Relaxed crystal structures

Y2SiO4(CN2) (P-1), relaxed in r2SCAN+rVV10:
{"group": "P-1", "cell": {"a": 6.267, "b": 6.473, "c": 6.509, "alpha": 85.85, "beta": 72.64, "gamma": 72.85}, "sites": [["Y", "2i", 0.0441, 0.1714, 0.2185], ["Y", "2i", 0.4353, 0.2654, 0.6654], ["Si", "2i", 0.4596, 0.7979, 0.8158], ["C", "2i", 0.0655, 0.6706, 0.3098], ["O", "2i", 0.2144, 0.9904, 0.8866], ["O", "2i", 0.3559, 0.1087, 0.3772], ["O", "2i", 0.3916, 0.6274, 0.6926], ["O", "2i", 0.404, 0.2729, 0.008], ["N", "2i", 0.027, 0.4466, 0.7473], ["N", "2i", 0.1472, 0.797, 0.3719]]}

PrTiO2N (P212121), relaxed in r2SCAN+rVV10:
{"group": "P2_12_12_1", "cell": {"a": 5.609, "b": 7.741, "c": 5.579}, "sites": [["Pr", "4a", 0.0333, 0.2404, 0.2425], ["Ti", "4a", -0.0189, -0.0006, 0.7614], ["O", "4a", 0.483, 0.2479, 0.3269], ["O", "4a", 0.2785, 0.0459, 0.9554], ["N", "4a", 0.7271, 0.9637, 0.5147]]}

KTi3O5N (Cmcm), relaxed in r2SCAN+rVV10:
{"group": "Cmcm", "cell": {"a": 3.827, "b": 15.572, "c": 8.898}, "sites": [["K", "4c", 0.5, 0.4851, 0.25], ["Ti", "4c", 0, 0.3106, 0.25], ["Ti", "8f", 0, 0.3162, 0.5884], ["N", "4c", 0, 0.2247, 0.75], ["O", "8f", 0, 0.212, 0.0773], ["O", "4c", 0, 0.3926, 0.75], ["O", "8f", 0, 0.3853, 0.0884]]}

NaWO2N (P212121), relaxed in r2SCAN+rVV10:
{"group": "P2_12_12_1", "cell": {"a": 5.5, "b": 7.585, "c": 5.511}, "sites": [["Na", "4a", 0.0266, 0.2451, 0.2546], ["W", "4a", -0.0095, 0.0071, 0.7908], ["O", "4a", 0.4876, 0.2492, 0.3155], ["O", "4a", 0.2847, 0.0366, 0.9532], ["N", "4a", 0.7213, 0.9696, 0.5305]]}

LiWO2N (Cc), relaxed in r2SCAN+rVV10:
{"group": "Cc", "cell": {"a": 9.644, "b": 5.122, "c": 5.482, "beta": 129.69}, "sites": [["Li", "4a", 0.721, 0.2588, 0.279], ["W", "4a", 0.0059, 0.2668, 0.0126], ["N", "4a", 0.4704, 0.0589, 0.1383], ["O", "4a", 0.7749, 0.1266, 0.7415], ["O", "4a", 0.5985, 0.5534, 0.3601]]}

KWO2N (Pmc21), relaxed in r2SCAN+rVV10:
{"group": "Pmc2_1", "cell": {"a": 3.846, "b": 5.775, "c": 5.819}, "sites": [["K", "2a", 0, 0.2246, 0], ["W", "2b", 0.5, 0.2769, 0.4748], ["O", "2a", 0, 0.2563, 0.5339], ["O", "2b", 0.5, 0.0196, 0.2904], ["N", "2b", 0.5, 0.5, 0.2701]]}

KWO2N (P4mm), relaxed in r2SCAN+rVV10:
{"group": "P4mm", "cell": {"a": 3.866, "c": 4.409}, "sites": [["K", "1a", 0, 0, 0.02], ["W", "1b", 0.5, 0.5, 0.5408], ["N", "1b", 0.5, 0.5, 0.9312], ["O", "2c", 0.5, 0, 0.4648]]}

NaWO2N (Pmc21), relaxed in r2SCAN+rVV10:
{"group": "Pmc2_1", "cell": {"a": 7.566, "b": 5.489, "c": 5.585}, "sites": [["Na", "2a", 0, 0.7575, 0.0207], ["Na", "2b", 0.5, 0.7411, 1.047], ["W", "4c", 0.2523, 0.2418, 0.0377], ["N", "4c", 0.2785, -0.0341, 0.7757], ["O", "4c", 0.2216, 0.5334, 0.1978], ["O", "2a", 0, 0.8043, 0.4865], ["O", "2b", 0.5, 0.688, 0.4723]]}

Na3CaW4O7N5 (P1), relaxed in r2SCAN+rVV10:
{"group": "P1", "cell": {"a": 7.662, "b": 5.482, "c": 5.542, "alpha": 90.32, "beta": 89.82, "gamma": 89.83}, "sites": [["Na", "1a", 0, 0.7575, 0.0207], ["Na", "1a", -0.0007, 0.2432, 0.511], ["Ca", "1a", 0.4955, 0.7531, 0.0416], ["Na", "1a", 0.4948, 0.2594, 0.5465], ["W", "1a", 0.2458, 0.2458, 0.0281], ["W", "1a", 0.7424, 0.2527, 0.0376], ["W", "1a", 0.2611, 0.759, 0.5317], ["W", "1a", 0.7537, 0.7669, 0.5384], ["N", "1a", 0.2631, 0.9828, 0.7805], ["N", "1a", 0.7297, 0.9776, 0.7861], ["N", "1a", 0.2791, 0.0445, 0.2718], ["N", "1a", 0.7067, 0.0516, 0.2799], ["N", "1a", 0.4963, 0.7097, 0.5032], ["O", "1a", 0.2342, 0.5546, 0.1915], ["O", "1a", 0.7557, 0.5608, 0.1893], ["O", "1a", 0.2013, 0.4785, 0.7008], ["O", "1a", 0.7835, 0.4752, 0.6977], ["O", "1a", -0.0077, 0.8147, 0.4606], ["O", "1a", -0.0076, 0.2245, 1.0282], ["O", "1a", 0.496, 0.3296, 0.962]]}

Na3CaW4O7N5 (P1), relaxed in r2SCAN:
{"group": "P1", "cell": {"a": 7.674, "b": 5.504, "c": 5.579, "alpha": 90.38, "beta": 89.8, "gamma": 89.83}, "sites": [["Na", "1a", 0, 0.7575, 0.0207], ["Na", "1a", -0.0008, 0.2432, 0.5123], ["Ca", "1a", 0.4958, 0.7494, 0.0389], ["Na", "1a", 0.4951, 0.2603, 0.5425], ["W", "1a", 0.2454, 0.2442, 0.0247], ["W", "1a", 0.7426, 0.2505, 0.0335], ["W", "1a", 0.2612, 0.7601, 0.5287], ["W", "1a", 0.753, 0.7667, 0.5351], ["N", "1a", 0.2645, 0.9821, 0.7749], ["N", "1a", 0.7292, 0.9764, 0.7809], ["N", "1a", 0.2763, 0.0426, 0.2656], ["N", "1a", 0.7097, 0.0498, 0.2739], ["N", "1a", 0.4964, 0.7125, 0.4943], ["O", "1a", 0.2345, 0.5504, 0.1864], ["O", "1a", 0.7563, 0.5563, 0.1844], ["O", "1a", 0.2048, 0.4794, 0.6953], ["O", "1a", 0.7804, 0.4759, 0.6924], ["O", "1a", -0.0078, 0.8121, 0.4585], ["O", "1a", -0.0072, 0.2236, 0.0165], ["O", "1a", 0.4963, 0.3256, 0.9594]]}

Na3SrW4O7N5 (P1), relaxed in r2SCAN:
{"group": "P1", "cell": {"a": 5.53, "b": 7.816, "c": 5.549, "alpha": 89.62, "beta": 90.85, "gamma": 90.08}, "sites": [["Sr", "1a", 0.015, 0.247, 0.2546], ["Na", "1a", 0.5137, 0.7321, 0.7846], ["Na", "1a", 1.0089, 0.7379, 0.2742], ["Na", "1a", 0.5149, 0.2452, 0.757], ["W", "1a", 0.9937, -0.0105, 0.7956], ["W", "1a", 0.513, 0.984, 0.2951], ["W", "1a", 0.0324, 0.4964, 0.7395], ["W", "1a", 0.5125, 0.4799, 0.2421], ["N", "1a", 0.5404, 0.2515, 0.2811], ["O", "1a", 0.056, 0.7561, 0.7815], ["O", "1a", 0.4556, 0.7563, 0.2246], ["O", "1a", 0.9534, 0.2538, 0.7388], ["O", "1a", 0.2717, 0.0489, 0.9757], ["O", "1a", 0.2294, 1.0136, 0.4763], ["O", "1a", 0.7411, 0.541, 0.5469], ["O", "1a", 0.7934, 0.5217, 0.0571], ["N", "1a", 0.7375, 0.9694, 0.5274], ["N", "1a", 0.7743, -0.0102, 0.0274], ["N", "1a", 0.2785, 0.4728, 0.9947], ["N", "1a", 0.2448, 0.4959, 0.5017]]}

Na2NbWO5N (Pc), relaxed in r2SCAN:
{"group": "Pc", "cell": {"a": 7.677, "b": 5.499, "c": 5.587, "beta": 89.53}, "sites": [["Na", "2a", 0, 0.7567, 0.015], ["Na", "2a", 0.49, 0.7506, 0.0457], ["W", "2a", 0.2453, 0.2429, 0.0404], ["Nb", "2a", 0.7429, 0.2538, 0.0204], ["N", "2a", 0.2675, 0.9708, 0.7736], ["O", "2a", 0.2044, 0.5277, 0.2079], ["O", "2a", 0.7026, 0.9594, 0.7784], ["O", "2a", 0.7672, 0.5418, 0.1982], ["O", "2a", -0.0095, 0.8104, 0.4944], ["O", "2a", 0.4848, 0.6846, 0.4757]]}

Na2NbWO5N (Pc), relaxed in r2SCAN+rVV10:
{"group": "Pc", "cell": {"a": 7.661, "b": 5.468, "c": 5.554, "beta": 89.54}, "sites": [["Na", "2a", 0, 0.7551, 0.015], ["Na", "2a", 0.4911, 0.752, 0.0547], ["W", "2a", 0.247, 0.2441, 0.0484], ["Nb", "2a", 0.7443, 0.2535, 0.0271], ["N", "2a", 0.2706, 0.9693, 0.7847], ["O", "2a", 0.2027, 0.5309, 0.2163], ["O", "2a", 0.701, 0.9575, 0.7905], ["O", "2a", 0.77, 0.5448, 0.2053], ["O", "2a", -0.0086, 0.8137, 0.5065], ["O", "2a", 0.4858, 0.6794, 0.4841]]}

CaTaO2N (P212121), relaxed in r2SCAN+rVV10:
{"group": "P2_12_12_1", "cell": {"a": 5.649, "b": 7.786, "c": 5.527}, "sites": [["Ca", "4a", 0.0434, 0.2468, 0.2389], ["Ta", "4a", -0.0151, -0.0005, 0.7597], ["O", "4a", 0.4752, 0.2488, 0.3413], ["O", "4a", 0.2902, 0.0474, 0.9485], ["N", "4a", 0.7163, 0.9531, 0.5313]]}
